Relaxed surfaces of Mg2CoNi3 (P63/mmc)

Miller indices refer to the conventional cell with roughly a = 4.8 Å, c = 7.8 Å. A slab's termination, or an adsorbate's site, needn't be the most stable one. Unless it was free, the lattice is the bulk crystal's, which may come from another functional.

A (10-10) slab (6 Co, 12 Mg and 18 Ni atoms, net moment 17.2 μB), relaxed in r2SCAN:
36
Lattice="4.8278 0 0 0 7.6915 0 0 0 25.5112" pbc="T T F"
Mg 0 4.272 7.193
Ni 2.414 5.769 7.211
Mg 0 7.265 7.193
Ni 1.164 1.923 7.972
Ni 3.664 1.923 7.972
Co 2.414 3.852 8.514
Co 2.414 7.685 8.514
Ni 1.183 5.769 9.264
Ni 3.645 5.769 9.264
Mg 0 0.488 9.985
Ni 2.414 1.923 10.001
Mg 0 3.358 9.985
Ni 0 5.769 11.325
Mg 2.414 4.339 11.351
Mg 2.414 7.198 11.351
Ni 1.227 1.923 12.06
Ni 3.601 1.923 12.06
Co 0 0 12.756
Co 0 3.846 12.756
Ni 1.227 5.769 13.451
Ni 3.601 5.769 13.451
Mg 2.414 0.493 14.161
Ni 0 1.923 14.186
Mg 2.414 3.353 14.161
Mg 0 4.334 15.527
Ni 2.414 5.769 15.511
Mg 0 7.203 15.527
Ni 1.183 1.923 16.248
Ni 3.645 1.923 16.248
Co 2.414 0.007 16.997
Co 2.414 3.839 16.997
Ni 1.164 5.769 17.539
Ni 3.664 5.769 17.539
Mg 0 0.426 18.318
Ni 2.414 1.923 18.3
Mg 0 3.42 18.318

A (10-12) slab (8 Co, 16 Mg and 24 Ni atoms, net moment 23.1 μB), relaxed in r2SCAN:
48
Lattice="4.8278 0 0 0 11.3614 0 0 0 25.419" pbc="T T F"
Mg 0 2.815 7.271
Ni 1.195 0.391 7.678
Ni 3.633 0.391 7.678
Mg 2.414 9.235 7.848
Ni 0 5.536 8.169
Co 2.414 2.153 8.498
Co 0 7.807 8.5
Mg 2.414 6.351 8.907
Ni 0 10.151 8.892
Ni 1.182 3.957 9.405
Ni 3.646 3.957 9.405
Mg 0 1.429 9.817
Mg 2.414 11.091 10.018
Ni 1.231 8.582 10.333
Ni 3.596 8.582 10.333
Mg 0 6.106 10.714
Ni 2.414 2.399 10.867
Co 2.414 4.753 11.3
Co 0 10.396 11.299
Ni 2.414 7.079 11.743
Mg 0 3.388 11.879
Ni 1.228 0.866 12.237
Ni 3.6 0.866 12.237
Mg 2.414 9.708 12.601
Mg 0 8.043 12.818
Ni 1.186 5.524 13.182
Ni 3.642 5.524 13.182
Mg 2.414 3.001 13.54
Ni 0 10.672 13.676
Co 0 1.637 14.119
Co 2.414 7.355 14.12
Ni 0 3.99 14.552
Mg 2.414 0.284 14.705
Ni 1.183 9.169 15.086
Ni 3.645 9.169 15.086
Mg 0 6.66 15.401
Mg 2.414 4.96 15.602
Ni 1.232 2.432 16.014
Ni 3.596 2.432 16.014
Mg 0 0.038 16.512
Ni 2.414 7.599 16.527
Co 0 4.237 16.921
Co 2.414 9.944 16.919
Ni 2.414 0.854 17.25
Mg 0 8.516 17.571
Ni 1.219 5.999 17.741
Ni 3.609 5.999 17.741
Mg 2.414 3.574 18.148

A (11-20) slab (10 Co, 20 Mg and 30 Ni atoms, net moment 28.7 μB), relaxed in r2SCAN:
60
Lattice="7.6915 0 0 0 8.362 0 0 0 26.4258" pbc="T T F"
Ni 5.769 0.668 7.308
Ni 1.923 7.694 7.308
Co 0 0 8.405
Co 3.846 0 8.405
Mg 4.292 2.712 8.387
Mg 7.245 2.712 8.387
Mg 0.447 5.65 8.387
Mg 3.399 5.65 8.387
Ni 1.923 1.399 8.525
Ni 5.769 6.963 8.525
Ni 1.923 3.5 9.506
Ni 5.769 4.862 9.506
Ni 5.769 0.718 9.64
Ni 1.923 7.644 9.64
Co 0 4.181 10.748
Co 3.846 4.181 10.748
Mg 0.492 1.393 10.825
Mg 3.354 1.393 10.825
Ni 5.769 2.769 10.795
Ni 1.923 5.593 10.795
Mg 4.338 6.969 10.825
Mg 7.2 6.969 10.825
Ni 5.769 0.715 11.997
Ni 1.923 3.478 12.01
Ni 5.769 4.884 12.01
Ni 1.923 7.647 11.997
Co 0 0 13.213
Co 3.846 0 13.213
Ni 1.923 1.416 13.213
Mg 4.337 2.798 13.213
Mg 7.2 2.798 13.213
Mg 0.491 5.564 13.213
Mg 3.354 5.564 13.213
Ni 5.769 6.946 13.213
Ni 5.769 0.715 14.429
Ni 1.923 3.478 14.416
Ni 5.769 4.884 14.416
Ni 1.923 7.647 14.429
Mg 0.492 1.393 15.6
Mg 3.354 1.393 15.6
Ni 5.769 2.769 15.631
Ni 1.923 5.593 15.631
Mg 4.338 6.969 15.6
Mg 7.2 6.969 15.6
Co 0 4.181 15.677
Co 3.846 4.181 15.677
Ni 5.769 0.718 16.785
Ni 1.923 7.644 16.785
Ni 1.923 3.5 16.92
Ni 5.769 4.862 16.92
Ni 1.923 1.399 17.901
Ni 5.769 6.963 17.901
Co 0 0 18.021
Co 3.846 0 18.021
Mg 4.292 2.712 18.039
Mg 7.245 2.712 18.039
Mg 0.447 5.65 18.039
Mg 3.399 5.65 18.039
Ni 5.769 0.668 19.117
Ni 1.923 7.694 19.117

A (21-30) slab (14 Co, 28 Mg and 42 Ni atoms, net moment 40.2 μB), relaxed in r2SCAN:
84
Lattice="7.6915 0 0 0 12.7732 0 0 0 26.475" pbc="T T F"
Ni 5.769 9.671 7.328
Ni 1.923 8.304 7.558
Mg 4.271 11.876 8.017
Mg 7.266 11.876 8.017
Ni 1.923 10.554 8.383
Co 3.848 9.166 8.511
Co 7.689 9.166 8.511
Ni 5.769 1.335 8.822
Ni 5.769 7.801 8.871
Mg 0.445 6.479 8.984
Mg 3.401 6.479 8.984
Ni 1.923 12.726 9.14
Mg 4.291 3.582 9.545
Mg 7.246 3.582 9.545
Ni 5.769 10.084 9.606
Ni 1.923 2.296 9.943
Ni 1.923 8.667 9.855
Co 3.853 0.935 10.061
Co 7.684 0.935 10.061
Ni 5.769 5.905 10.229
Ni 5.769 12.313 10.372
Ni 1.923 4.565 10.487
Mg 0.488 10.959 10.651
Mg 3.358 10.959 10.651
Mg 4.339 8.224 11.139
Mg 7.198 8.224 11.139
Ni 5.769 1.856 11.178
Ni 1.923 6.861 11.366
Ni 1.923 0.468 11.47
Co 3.847 5.461 11.577
Co 7.69 5.461 11.577
Ni 5.769 4.085 11.911
Ni 5.769 10.522 11.916
Mg 0.491 2.742 12.211
Mg 3.355 2.742 12.211
Ni 1.923 9.104 12.17
Mg 4.339 0.021 12.735
Mg 7.198 0.021 12.735
Ni 5.769 6.398 12.665
Ni 1.923 4.996 12.946
Ni 1.923 11.427 12.994
Co 0 10.036 13.237
Co 3.846 10.036 13.237
Ni 5.769 2.303 13.529
Ni 5.769 8.645 13.481
Mg 0.493 7.278 13.74
Mg 3.353 7.278 13.74
Ni 1.923 0.901 13.81
Mg 4.337 4.557 14.264
Mg 7.2 4.557 14.264
Ni 5.769 10.968 14.305
Ni 1.923 3.214 14.564
Ni 1.923 9.55 14.559
Co 0.002 1.838 14.898
Co 3.844 1.838 14.898
Ni 5.769 6.831 15.005
Ni 5.769 0.437 15.108
Ni 1.923 5.443 15.297
Mg 0.493 11.848 15.336
Mg 3.352 11.848 15.336
Mg 4.334 9.113 15.824
Mg 7.204 9.113 15.824
Ni 5.769 2.734 15.988
Ni 1.923 7.759 16.103
Ni 1.923 1.394 16.246
Co 0.008 6.364 16.414
Co 3.838 6.364 16.414
Ni 5.769 5.003 16.532
Ni 5.769 11.405 16.62
Mg 0.445 3.717 16.93
Mg 3.4 3.717 16.93
Ni 1.923 9.988 16.869
Ni 5.769 7.346 17.335
Mg 4.291 0.82 17.491
Mg 7.247 0.82 17.491
Ni 1.923 12.271 17.604
Ni 1.923 5.964 17.653
Co 0.002 10.906 17.964
Co 3.843 10.906 17.964
Ni 5.769 9.518 18.092
Mg 0.425 8.196 18.458
Mg 3.42 8.196 18.458
Ni 5.769 11.768 18.917
Ni 1.923 10.401 19.147
